Relaxed surfaces of BaGeCr6Ni6O18 (R-3)

Miller indices refer to the conventional cell with roughly a = 12.6 Å, c = 6.9 Å. A slab's termination, or an adsorbate's site, needn't be the most stable one. Unless it was free, the lattice is the bulk crystal's, which may come from another functional.

A (3-1-21) slab (6 Ba, 36 Cr, 6 Ge, 36 Ni and 108 O atoms), relaxed in r2SCAN with the first 76 atoms held:
192
Lattice="11.8485 0 0 -0.8801 15.3582 0 0 0 26.7529" pbc="T T F"
Ni 10.605 2.762 11.348
Ni 10.165 10.442 11.348
O 6.125 3.212 11.471
O 5.685 10.891 11.471
Cr 1.512 3.498 11.609
Cr 1.072 11.177 11.609
O 8.892 3.972 11.678
Ni 4.324 4.137 11.736
O -0.207 4.483 11.71
O 8.452 11.651 11.678
Ni 3.884 11.816 11.736
O -0.647 12.162 11.71
Cr 7.123 4.894 11.863
Cr 6.683 12.573 11.863
O 2.661 5.232 12.01
O 2.221 12.911 12.01
Cr 9.99 5.515 12.139
Cr 9.55 13.194 12.139
O 5.275 5.864 12.229
O 4.835 13.543 12.229
O 8.248 6.454 12.389
O 7.808 14.133 12.389
Ge 3.622 6.854 12.477
Ge 3.182 14.533 12.477
O 10.845 7.254 12.566
O 10.405 14.933 12.566
O 2.41 0.165 12.726
O 1.97 7.844 12.726
Cr 9.543 0.514 12.815
Cr 9.103 8.193 12.815
O 5.023 0.798 12.944
O 4.583 8.477 12.944
Cr 0.562 1.135 13.092
Cr 0.122 8.814 13.092
O 7.892 1.546 13.244
Ni 3.36 1.893 13.218
O 7.452 9.225 13.244
Ni 2.92 9.572 13.218
O 10.641 2.057 13.277
Cr 6.173 2.532 13.345
O 10.201 9.737 13.277
Cr 5.733 10.211 13.345
O 1.56 2.817 13.483
O 1.12 10.496 13.483
Ni 8.928 3.267 13.606
Ni 8.488 10.946 13.606
O 4.527 3.496 13.75
O 7.123 4.258 13.706
O 4.087 11.175 13.75
O 6.683 11.937 13.706
O 9.92 4.921 14.171
Ni 5.419 5.31 14.155
O 9.48 12.6 14.171
Ni 4.979 12.989 14.155
Ba 0.88 5.639 14.263
Ba 0.44 13.318 14.263
Ni 8.19 5.968 14.37
O 3.689 6.358 14.354
Ni 7.75 13.647 14.37
O 3.249 14.037 14.354
O 9.521 0.103 14.776
O 6.485 7.021 14.82
O 9.081 7.782 14.776
O 6.045 14.7 14.82
Ni 5.121 0.333 14.92
Ni 4.68 8.012 14.92
O 0.64 0.782 15.043
O 0.2 8.461 15.043
Cr 7.876 1.068 15.181
O 3.407 1.542 15.249
Cr 7.436 8.747 15.181
O 2.967 9.221 15.249
Ni 10.688 1.707 15.308
O 6.157 2.054 15.282
Ni 10.248 9.386 15.308
O 5.717 9.733 15.282
O 11.42 5.81 7.958
O 10.98 13.49 7.958
O 2.448 6.544 8.074
O 2.008 14.223 8.074
Ni 9.747 6.736 8.294
Cr 0.69 7.316 8.322
Ni 9.307 14.415 8.294
Cr 0.25 14.995 8.322
O 8.696 0.221 8.356
O 8.256 7.901 8.356
Cr 3.903 0.273 8.734
O 11.198 0.688 8.685
Cr 3.463 7.952 8.734
O 10.757 8.367 8.685
O 2.327 1.248 8.802
O 1.887 8.927 8.802
O 4.902 1.96 8.982
O 4.462 9.639 8.982
Ge 9.481 1.654 9.063
Ge 9.041 9.333 9.063
O 7.871 2.638 9.158
O 7.431 10.317 9.158
Cr 3.217 2.926 9.361
O 10.386 3.266 9.355
Cr 2.777 10.606 9.361
O 9.946 10.945 9.355
Cr 6.055 3.48 9.573
Cr 5.615 11.159 9.573
O 1.563 3.996 9.696
Ni 8.75 4.337 9.684
O 4.31 4.432 9.697
Cr -0.206 4.944 9.68
O 1.123 11.675 9.696
Ni 8.31 12.016 9.684
O 3.87 12.111 9.697
Cr -0.646 12.623 9.68
O 6.998 5.162 9.935
Ni 2.626 5.666 9.932
O 6.558 12.841 9.935
Ni 2.186 13.345 9.932
O 0.762 6.7 10.114
O 0.322 14.379 10.114
O 9.992 5.926 10.181
O 9.552 13.605 10.181
Ni 11.353 0.062 10.589
Ba 6.92 0.217 10.551
O 3.591 7.338 10.56
Ni 10.913 7.741 10.589
Ba 6.48 7.896 10.551
O 3.151 15.017 10.56
Ni 2.232 0.699 10.805
Ni 1.792 8.378 10.805
O 9.603 1.099 10.861
O 9.163 8.778 10.861
O 0.562 1.767 11.245
O 3.155 2.497 11.238
O 0.122 9.446 11.245
O 2.715 10.176 11.238
Cr 1.632 2.451 15.463
Cr 1.192 10.13 15.463
O 8.987 2.813 15.569
O 8.547 10.492 15.569
Cr 4.491 3.099 15.723
Cr 4.051 10.779 15.723
O 11.648 3.439 15.814
O 11.208 11.118 15.814
O 2.742 4.027 15.987
O 2.302 11.706 15.987
Ge 9.967 4.432 16.054
Ge 9.527 12.111 16.054
O 5.406 4.839 16.177
O 4.966 12.518 16.177
O 8.293 5.477 16.362
O 7.853 13.156 16.362
Cr 3.67 5.756 16.469
O 10.907 6.074 16.524
Cr 3.23 13.435 16.469
O 10.467 13.753 16.524
Cr 6.452 6.506 16.625
Cr 6.012 14.185 16.625
Ni 9.262 7.241 16.772
O 4.722 7.341 16.849
Ni 8.821 14.921 16.772
O 4.282 15.02 16.849
O 2.014 6.832 16.873
O 1.574 14.511 16.873
Cr 0.64 0.108 17.002
O 7.907 0.424 17.042
Cr 0.2 7.788 17.002
O 7.467 8.103 17.042
Ni 3.552 0.856 17.156
O 10.865 1.084 17.229
Ni 3.112 8.536 17.156
O 10.425 8.763 17.229
O 1.647 1.815 17.356
O 1.207 9.494 17.356
O 4.452 2.506 17.586
Ba 7.203 3.006 17.616
O 4.012 10.186 17.586
Ba 6.763 10.685 17.616
Ni -0.148 2.814 17.733
Ni -0.588 10.494 17.733
O 10.019 3.948 17.856
O 9.579 11.627 17.856
Ni 2.771 3.482 17.955
Ni 2.331 11.161 17.955
O 3.566 5.235 18.322
O 3.126 12.914 18.322
Ni 11.112 5.447 18.401
Ni 10.672 13.126 18.401
O 0.958 4.355 18.544
Cr 1.839 5.989 18.541
O 0.518 12.035 18.544
Cr 1.399 13.668 18.541
O 0.253 7.028 18.805
O -0.187 14.707 18.805

A (3-1-21) slab (6 Ba, 36 Cr, 6 Ge, 36 Ni and 108 O atoms), relaxed in r2SCAN:
192
Lattice="11.8485 0 0 -0.8801 15.3582 0 0 0 26.5141" pbc="T T F"
O 4.076 7.32 7.831
Ge 8.133 14.393 7.925
O 3.666 14.68 7.981
O 6.781 7.628 8.137
O 6.517 15.297 8.133
O 9.748 8.594 8.281
Cr 2.975 0.125 8.426
O 10.031 0.596 8.391
Cr 2.466 7.974 8.412
Cr 5.658 0.795 8.545
Cr 5.333 8.413 8.525
Ni 7.921 9.235 8.624
O 1.172 1.181 8.687
O 3.858 1.705 8.717
Ni 8.359 1.655 8.709
O 0.659 8.901 8.729
O 3.327 9.518 8.803
Cr 11.282 2.173 8.861
O 6.101 10.114 8.897
O -0.203 11.535 8.919
O 6.606 2.485 8.951
O 0.35 3.892 8.967
Cr 10.781 9.845 8.985
Ni 2.179 2.882 9.067
Ni 1.672 10.593 9.104
O 9.63 3.119 9.222
O 9.125 10.818 9.246
Ba 6.122 5.196 9.546
Ni 9.981 12.566 9.516
Ba 5.184 12.908 9.49
Ni 10.454 4.869 9.554
O 3.092 4.493 9.687
O 2.583 12.191 9.732
Ni 1.365 5.436 9.793
Ni 0.882 13.133 9.839
O 8.296 13.649 9.805
O 8.788 5.861 9.927
O -0.305 6.605 10.171
O 2.269 7.32 10.188
Ni 9.676 7.577 10.171
O -0.755 14.26 10.183
O 1.824 14.965 10.233
Ni 9.28 15.322 10.339
O 5.696 0.417 10.431
O 5.227 8.109 10.409
Cr 1.098 0.657 10.599
Cr 0.652 8.315 10.62
O 8.016 8.835 10.626
O 8.476 1.166 10.689
O 11.245 1.661 10.712
O 10.787 9.354 10.745
Ni 3.904 1.324 10.755
Ni 3.449 9.02 10.761
Cr 6.225 9.79 10.826
Cr 6.687 2.099 10.86
O 2.213 2.356 11.018
O 1.745 10.057 11.063
Cr 9.065 10.39 11.142
Cr 9.566 2.703 11.15
O 4.859 3.041 11.239
O 4.395 10.736 11.246
O 7.833 3.633 11.399
O 7.35 11.321 11.384
Ge 3.227 4.046 11.468
Ge 2.735 11.709 11.528
O 9.945 12.13 11.519
O 10.458 4.425 11.562
O 1.512 5.045 11.735
Cr 8.699 5.379 11.793
O 1.029 12.698 11.769
Cr 8.181 13.076 11.776
O 4.17 5.672 11.945
O 3.689 13.334 11.972
Cr -0.316 5.999 12.061
Cr 11.058 13.675 12.078
O 7.028 6.402 12.234
Ni 2.498 6.738 12.229
O 9.779 6.947 12.222
Cr 5.306 7.375 12.322
O 6.555 14.087 12.263
Ni 2.021 14.411 12.26
O 9.306 14.606 12.252
Cr 4.842 15.068 12.347
O 0.702 7.663 12.481
O 0.226 15.334 12.483
Ni 8.467 0.452 12.606
Ni 8.054 8.122 12.557
O 4.075 0.67 12.692
O 6.675 1.425 12.716
O 3.666 8.347 12.736
O 6.255 9.111 12.674
O 9.481 2.092 13.189
Ni 4.98 2.481 13.154
O 9.042 9.784 13.152
Ni 4.56 10.162 13.161
Ba 0.44 2.82 13.258
O 3.247 3.548 13.326
Ba 0 10.499 13.257
Ni 7.748 3.159 13.361
Ni 7.289 10.836 13.354
O 2.806 11.214 13.363
O 6.054 4.215 13.799
O 8.654 4.97 13.823
O 5.594 11.887 13.84
O 8.183 12.651 13.779
Ni 4.261 5.188 13.909
O -0.226 5.664 14.032
Ni 3.794 12.876 13.958
O -0.702 13.335 14.034
Cr 7.006 5.93 14.168
Cr 6.543 13.623 14.193
O 2.543 6.393 14.263
Ni 9.827 6.587 14.254
O 5.293 6.911 14.252
O 2.069 14.051 14.293
Ni 9.351 14.26 14.286
O 4.821 14.596 14.281
Cr 0.791 7.323 14.437
O 8.16 7.664 14.543
Cr 0.316 14.999 14.454
O 7.679 15.326 14.57
Cr 4.03 0.261 14.722
Cr 3.667 7.923 14.739
O 10.82 8.301 14.746
O 11.217 0.595 14.78
O 2.27 1.215 14.953
Ge 9.501 1.593 15.047
O 1.904 8.868 14.996
Ge 9.114 9.289 14.987
O 4.896 2.007 15.116
O 4.499 9.678 15.131
O 7.869 2.599 15.276
O 7.453 10.262 15.269
Cr 3.162 2.937 15.365
Cr 2.784 10.608 15.372
O 10.515 3.284 15.497
O 10.104 10.941 15.452
Cr 6.042 3.541 15.655
Cr 5.624 11.209 15.689
O 1.483 3.979 15.804
Ni 8.824 4.316 15.76
O 4.252 4.474 15.826
O 1.062 11.645 15.77
Ni 8.4 11.978 15.754
Cr -0.218 4.983 15.916
O 3.833 12.163 15.889
Cr -0.652 12.683 15.895
O 7.033 5.223 16.084
O 6.621 12.889 16.106
Ni 2.569 5.676 16.176
O 10.025 6.033 16.282
O 0.755 6.738 16.332
Ni 2.173 13.421 16.344
O 9.58 13.679 16.327
O 0.305 14.393 16.344
O 3.061 15.138 16.588
Ni 11.364 0.204 16.722
O 3.552 7.35 16.71
Ni 10.966 7.865 16.676
O 9.637 1.147 16.828
O 9.266 8.807 16.783
Ba 6.606 0.443 16.968
Ni 2.275 0.771 16.961
Ba 6.665 8.091 17.025
Ni 1.868 8.433 16.999
O 3.099 2.521 17.293
O 2.723 10.18 17.269
Ni 10.549 2.758 17.448
Ni 10.177 10.405 17.411
O 0.531 1.748 17.548
Cr 1.067 11.154 17.53
O 6.123 3.155 17.564
O 0.203 9.464 17.596
O 5.748 10.884 17.618
Cr 1.447 3.467 17.654
O 8.521 11.48 17.712
O 8.87 3.936 17.798
Ni 4.37 3.985 17.806
O 11.557 4.459 17.828
O -0.659 12.097 17.786
Ni 3.928 11.763 17.89
Cr 7.07 4.844 17.97
Cr 6.516 12.585 17.99
O 2.697 5.044 18.124
Cr 9.753 5.516 18.089
Cr 9.383 13.024 18.103
O 2.1 12.405 18.234
O 5.332 5.701 18.382
O 5.068 13.37 18.378
O 8.183 6.318 18.534
Ge 3.716 6.605 18.59
O 7.772 13.678 18.684

A (02-21) slab (4 Ba, 24 Cr, 4 Ge, 24 Ni and 72 O atoms, net moment 1.6 μB), relaxed in r2SCAN with the first 69 atoms held:
128
Lattice="8.6838 0 0 -0.6004 8.663 0 0 0 33.3943" pbc="T T F"
Ni 1.002 1.562 12.123
Ba 4.342 4.653 12.22
Ni 7.681 7.745 12.316
O 2.898 2.159 12.548
O 0.982 8.225 12.536
Ni 3.454 0.284 13.011
O -0.347 5.914 13.001
O 6.832 3.259 13.162
Cr 1.525 6.418 13.209
O 5.489 0.728 13.419
Ni 0.045 3.952 13.463
O 3.335 7.08 13.68
Cr 7.329 1.43 13.785
O 1.954 4.445 13.853
Cr 5.262 7.541 13.906
O 0.643 2.094 14.028
O 7.121 8.189 14.227
Ge 2.471 2.648 14.379
O 5.905 5.771 14.531
O 4.3 3.203 14.731
O 2.988 0.851 14.906
Cr 7.764 6.419 14.853
Cr 6.297 3.866 14.974
O 1.007 6.88 15.079
Ni 4.898 1.344 15.295
O 8.137 4.568 15.34
Cr 2.817 7.542 15.55
O 6.794 2.038 15.596
Ni 1.489 5.013 15.748
O 4.689 8.046 15.758
O 2.045 3.137 16.21
O 3.36 5.735 16.223
Ni 5.344 6.215 16.443
Ba 0.6 0.643 16.539
Ni 3.94 3.735 16.635
O 5.924 4.215 16.855
O 7.24 6.813 16.868
O 4.595 1.904 17.32
Ni 7.795 4.937 17.33
Cr 6.467 2.408 17.528
O 2.491 7.912 17.482
O 1.147 5.381 17.738
Ni 4.387 8.606 17.783
O 8.277 3.07 17.999
Cr 2.987 6.083 18.104
O 6.896 0.435 18.172
Cr 1.52 3.531 18.225
O 4.985 6.747 18.347
O 3.379 4.179 18.547
Ge 6.813 7.302 18.699
O 2.163 1.761 18.851
O -0.042 7.856 19.05
Cr 4.022 2.409 19.172
O 7.33 5.505 19.226
Cr 1.955 8.52 19.293
O 5.949 2.87 19.398
Ni 0.556 5.998 19.615
O 4.396 0.559 19.659
Cr 7.759 3.532 19.869
O 2.452 6.691 19.916
Ni 6.431 1.003 20.067
O 0.947 4.036 20.077
O 8.303 1.725 20.542
O 6.386 7.79 20.53
Ni 1.603 2.205 20.762
Ba 4.942 5.297 20.859
Ni -0.402 8.388 20.955
O 2.182 0.205 21.175
O 3.498 2.803 21.187
Ba -0.463 8.278 8.225
O 6.723 6.179 8.353
O 4.021 1.229 8.677
Ni 7.358 4.47 8.736
O 1.9 7.228 8.877
Cr 5.828 1.725 8.958
O 0.595 4.732 9.083
Ni 3.704 7.978 9.141
O 7.68 2.538 9.249
Cr 2.405 5.446 9.526
O 5.693 8.388 9.46
Cr 0.948 2.985 9.727
O 4.259 6.08 9.686
O 2.757 3.56 9.903
Ge 5.99 6.567 9.985
O 1.565 1.134 10.163
Cr 3.442 1.8 10.425
O -0.482 7.261 10.478
O 6.717 4.849 10.588
Cr 1.413 7.883 10.678
O 5.339 2.316 10.767
Ni -0.052 5.4 10.993
O 3.253 8.625 11.026
Cr 7.138 2.909 11.227
O 1.876 6.034 11.264
Ni 5.833 0.362 11.404
O 0.319 3.424 11.473
O 5.787 7.136 11.825
O 7.696 1.098 11.876
Ni 4.06 0.94 21.64
O 0.243 6.55 21.58
O 7.454 3.911 21.817
Cr 2.122 7.035 21.84
O 6.097 1.387 22.036
Ni 0.636 4.593 22.107
O 3.911 7.721 22.319
Cr 7.976 2.103 22.491
O 2.54 5.128 22.461
Cr 5.863 8.214 22.544
O 1.232 2.746 22.626
O 8.296 0.161 22.847
Ge 3.009 3.222 23.087
O 6.502 6.459 23.193
O 4.92 3.815 23.383
Cr -0.295 7.043 23.356
O 3.679 1.487 23.554
O 1.59 7.474 23.713
Cr 6.93 4.524 23.777
Ni 5.54 1.997 23.884
O 0.045 5.263 23.964
O 7.288 2.712 24.128
Cr 3.379 8.186 24.106
O 5.851 0.039 24.361
Ni 2.021 5.608 24.363
O 2.714 3.839 24.778
O 3.775 6.511 24.968
Ni 5.701 6.865 25.002
Ni 4.435 4.589 25.132
O 6.226 5.111 25.46

A (11-20) slab (4 Ba, 24 Cr, 4 Ge, 24 Ni and 72 O atoms), relaxed in r2SCAN with the first 46 atoms held:
128
Lattice="8.6838 0 0 1.2008 11.7875 0 0 0 29.0763" pbc="T T F"
O 1.582 3.696 12.375
O 3.936 5.313 12.436
O 6.524 9.589 12.375
O 8.878 11.207 12.436
Ni 5.831 2.341 12.544
Ni 2.089 8.235 12.544
O 1.563 0.934 12.816
O 6.505 6.828 12.816
Ni 8.282 3.861 12.876
Ni 4.54 9.755 12.876
O 3.795 2.344 13.147
O 8.738 8.238 13.147
Cr 2.125 5.418 13.241
Cr 7.068 11.312 13.241
O 6.386 3.956 13.604
O 2.645 9.85 13.604
O 8.937 5.608 13.752
O 5.196 11.502 13.752
Cr 1.955 2.554 13.911
Cr 6.897 8.448 13.911
O 6.296 1.338 14.249
O 2.554 7.232 14.249
O 8.641 2.827 14.562
O 4.9 8.721 14.562
O 2.452 4.254 14.827
O 7.394 10.148 14.827
Ni 4.387 1.388 14.875
Ni 9.329 7.282 14.875
Ba 0 0 15.208
Ge 6.813 2.947 15.208
Ba 4.942 5.894 15.208
Ge 3.072 8.841 15.208
Ni 0.556 4.505 15.54
Ni 5.498 10.399 15.54
O 2.491 1.639 15.588
O 7.433 7.533 15.588
O 4.985 3.066 15.853
O 1.243 8.96 15.853
O 7.33 4.555 16.166
O 3.589 10.449 16.166
Cr 2.987 3.34 16.505
Cr 7.929 9.234 16.505
O 4.689 0.285 16.663
O 0.947 6.179 16.663
O 7.24 1.938 16.812
O 3.498 7.831 16.812
O 1.94 1.643 7.951
O 6.883 7.538 7.951
O 4.219 3.016 8.275
O 9.161 8.91 8.275
Ni 0.199 1.428 8.627
Ni 5.141 7.322 8.627
Ba 4.509 0.42 8.868
Ba 0.768 6.314 8.868
Ge 2.564 2.962 8.98
Ge 7.507 8.856 8.98
O 6.976 1.579 9.197
Ni 5.023 4.416 9.221
O 3.234 7.473 9.197
Ni 1.282 10.31 9.221
O 0.549 3.177 9.485
O 5.491 9.071 9.485
O 2.828 4.631 9.805
O 7.771 10.525 9.805
Cr 7.285 3.293 10.119
Cr 3.543 9.187 10.119
O 0.381 0.221 10.257
O 5.323 6.115 10.257
O 2.894 1.949 10.546
O 7.836 7.843 10.546
Cr 7.185 0.457 10.785
Cr 3.444 6.351 10.785
O 5.466 3.528 10.941
O 1.725 9.422 10.941
Ni 0.98 2.074 11.194
O 7.702 4.95 11.243
Ni 5.923 7.968 11.194
O 3.961 10.844 11.243
Ni 3.452 3.588 11.549
Ni 8.394 9.481 11.549
O 5.358 0.603 11.618
O 1.616 6.496 11.618
O 7.71 2.197 11.662
O 3.969 8.091 11.662
Cr 5.872 5.154 11.946
Cr 2.131 11.048 11.946
Cr 3.421 0.716 12.134
Cr 8.363 6.61 12.134
Cr 2.834 0.463 17.211
Cr 7.776 6.356 17.211
O 1.16 3.551 17.26
O 6.102 9.445 17.26
Ni 5.346 1.987 17.531
Ni 1.604 7.881 17.531
O 3.409 4.951 17.6
O 8.352 10.845 17.6
Ni 7.844 3.542 17.82
Ni 4.103 9.435 17.82
O 1.063 0.582 18.089
O 3.376 2.189 18.068
O 6.006 6.476 18.089
O 8.319 8.083 18.068
Cr 1.506 5.157 18.381
Cr 6.449 11.051 18.381
Cr 7.822 0.68 18.489
Cr 4.081 6.574 18.489
O 5.912 3.56 18.734
O 2.171 9.453 18.734
O 8.237 5.271 18.783
O 4.495 11.165 18.783
Ni 1.514 2.39 18.899
Ni 6.456 8.284 18.899
O 5.951 0.979 19.209
O 2.209 6.872 19.209
Ni 3.87 3.908 19.284
Ni 8.812 9.802 19.284
O 8.274 2.372 19.441
O 4.533 8.265 19.441
Cr 6.368 5.207 19.61
Cr 2.627 11.1 19.61
O 2.044 3.966 19.775
O 6.987 9.86 19.775
O 4.582 5.56 20.02
O 9.524 11.454 20.02
Cr 6.646 2.506 20.124
Cr 2.905 8.399 20.124
O 6.55 3.89 21.103
O 2.808 9.784 21.103

A (10-10) slab (6 Ba, 36 Cr, 6 Ge, 36 Ni and 108 O atoms), relaxed in r2SCAN:
192
Lattice="12.6981 0 0 0 13.9621 0 0 0 26.8223" pbc="T T F"
O 8.714 2.236 7.878
O 8.714 9.217 7.878
Ni 10.25 0.957 8.093
Ni 10.25 7.938 8.093
O 11.737 6.688 8.271
O 11.737 13.669 8.271
O 0.905 1.816 8.561
O 0.905 8.797 8.561
Ni 2.581 0.969 8.735
O 2.746 4.513 8.683
Ni 2.581 7.95 8.735
O 2.746 11.494 8.683
Cr 4.091 3.361 8.922
Cr 4.091 10.343 8.922
O 4.276 6.91 8.982
O 4.276 13.891 8.982
Cr 7.602 1.334 9.132
O 5.827 2.252 9.082
Ni 5.937 5.749 9.061
Cr 7.602 8.315 9.132
O 5.827 9.233 9.082
Ni 5.937 12.73 9.061
Cr 9.249 3.494 9.227
O 7.584 4.719 9.232
Cr 9.249 10.475 9.227
O 7.584 11.7 9.233
O 10.864 2.377 9.343
O 10.864 9.358 9.343
O 9.046 0.109 9.379
O 9.046 7.09 9.379
Ge 12.653 0.595 9.453
Ge 12.653 7.577 9.454
Ba 0.167 4.143 9.651
Ba 0.167 11.124 9.651
O 1.59 6.818 9.998
O 1.59 13.799 9.998
O 3.397 2.153 10.193
O 4.854 4.536 10.195
Cr 3.237 5.686 10.161
O 3.397 9.134 10.193
O 4.854 11.517 10.195
Cr 3.237 12.667 10.161
O 6.652 0.021 10.386
Cr 4.997 1.069 10.428
O 6.652 7.002 10.386
Cr 4.997 8.05 10.428
O 8.342 2.436 10.523
Ni 6.604 3.496 10.525
O 8.342 9.417 10.523
Ni 6.604 10.477 10.525
Cr 8.28 5.871 10.671
Cr 8.28 12.852 10.671
Ni 10.027 1.24 10.818
O 9.863 4.712 10.757
Ni 10.027 8.221 10.818
O 9.863 11.693 10.757
O 11.744 0.161 10.988
O 11.744 7.142 10.988
O 0.76 2.333 11.438
O 0.76 9.314 11.438
Ni 2.27 1.117 11.581
O 3.93 6.895 11.641
Ni 2.27 8.098 11.581
O 3.93 13.876 11.641
O 2.441 4.665 11.652
O 2.441 11.646 11.652
Ni 3.981 3.409 11.793
Ni 3.981 10.39 11.793
O 5.671 2.379 11.948
O 5.671 9.36 11.948
O 7.259 4.572 12.093
O 9.125 6.931 12.145
O 7.259 11.553 12.093
O 9.125 13.912 12.145
Ni 8.998 3.516 12.184
Ni 8.998 10.497 12.184
Cr 10.743 5.754 12.255
Cr 10.743 12.735 12.255
O 10.599 2.269 12.495
O 10.599 9.25 12.495
Ni 12.373 1.195 12.604
Ni 12.373 8.176 12.604
O 12.336 4.615 12.66
O 12.336 11.597 12.66
Cr 1.305 3.533 12.846
Cr 1.305 10.514 12.846
O 1.463 0.045 13.085
Cr 3.087 5.864 13.114
O 1.463 7.026 13.085
Cr 3.087 12.845 13.114
O 2.849 2.356 13.172
O 2.849 9.337 13.172
O 4.743 4.545 13.275
O 4.743 11.526 13.275
Ba 6.349 0 13.411
Ge 6.349 3.491 13.411
Ba 6.349 6.981 13.411
Ge 6.349 10.472 13.411
O 7.955 2.436 13.547
O 7.955 9.417 13.547
Cr 9.611 1.117 13.708
O 9.849 4.625 13.651
O 11.235 6.936 13.737
Cr 9.611 8.098 13.708
O 9.849 11.606 13.651
O 11.235 13.917 13.737
Cr 11.393 3.448 13.977
Cr 11.393 10.429 13.977
O 0.362 2.366 14.163
Ni 0.325 5.786 14.218
O 0.362 9.347 14.163
Ni 0.325 12.767 14.218
O 2.099 4.712 14.327
O 2.099 11.693 14.327
Cr 1.955 1.227 14.568
Ni 3.7 3.465 14.639
Cr 1.955 8.208 14.568
Ni 3.7 10.446 14.639
O 3.573 0.05 14.677
O 5.439 2.409 14.729
O 3.573 7.031 14.677
O 5.439 9.39 14.729
O 7.027 4.602 14.875
O 7.027 11.583 14.875
Ni 8.717 3.573 15.029
Ni 8.717 10.554 15.029
O 8.768 0.086 15.181
O 10.257 2.316 15.171
Ni 10.429 5.864 15.241
O 8.768 7.067 15.181
O 10.257 9.297 15.171
Ni 10.429 12.846 15.241
O 11.938 4.648 15.384
O 11.938 11.629 15.384
O 0.954 6.82 15.834
O 0.954 13.801 15.834
Ni 2.671 5.741 16.005
Ni 2.671 12.722 16.005
O 2.835 2.269 16.065
O 2.835 9.25 16.065
Cr 4.419 1.11 16.151
Cr 4.419 8.091 16.151
Ni 6.094 3.485 16.297
O 4.356 4.545 16.3
Ni 6.094 10.466 16.297
O 4.356 11.527 16.3
Cr 7.702 5.912 16.394
O 6.046 6.96 16.437
Cr 7.702 12.893 16.394
O 6.046 13.941 16.437
O 7.844 2.445 16.627
O 9.301 4.828 16.63
O 7.844 9.426 16.627
O 9.301 11.81 16.63
Cr 9.461 1.295 16.662
Cr 9.461 8.276 16.662
O 11.108 0.163 16.824
O 11.108 7.144 16.824
Ba 12.531 2.838 17.171
Ba 12.531 9.819 17.171
Ge 0.045 6.386 17.369
O 3.652 6.872 17.443
Ge 0.045 13.367 17.369
O 3.652 13.853 17.443
O 1.835 4.604 17.479
O 1.835 11.586 17.479
O 5.114 2.262 17.59
Cr 3.449 3.487 17.595
O 5.114 9.243 17.59
Cr 3.449 10.468 17.595
O 6.871 4.729 17.741
Cr 5.096 5.647 17.69
O 6.871 11.711 17.741
Cr 5.096 12.629 17.69
O 8.422 0.071 17.84
Ni 6.762 1.232 17.761
O 8.422 7.052 17.84
Ni 6.762 8.213 17.761
Cr 8.607 3.62 17.901
Cr 8.607 10.601 17.901
O 9.952 2.468 18.14
Ni 10.118 6.012 18.088
O 9.952 9.45 18.14
Ni 10.118 12.993 18.088
O 11.793 5.165 18.262
O 11.793 12.146 18.262
O 0.961 0.293 18.551
O 0.961 7.274 18.551
Ni 2.448 6.024 18.729
Ni 2.448 13.005 18.729
O 3.985 4.745 18.944
O 3.985 11.726 18.944
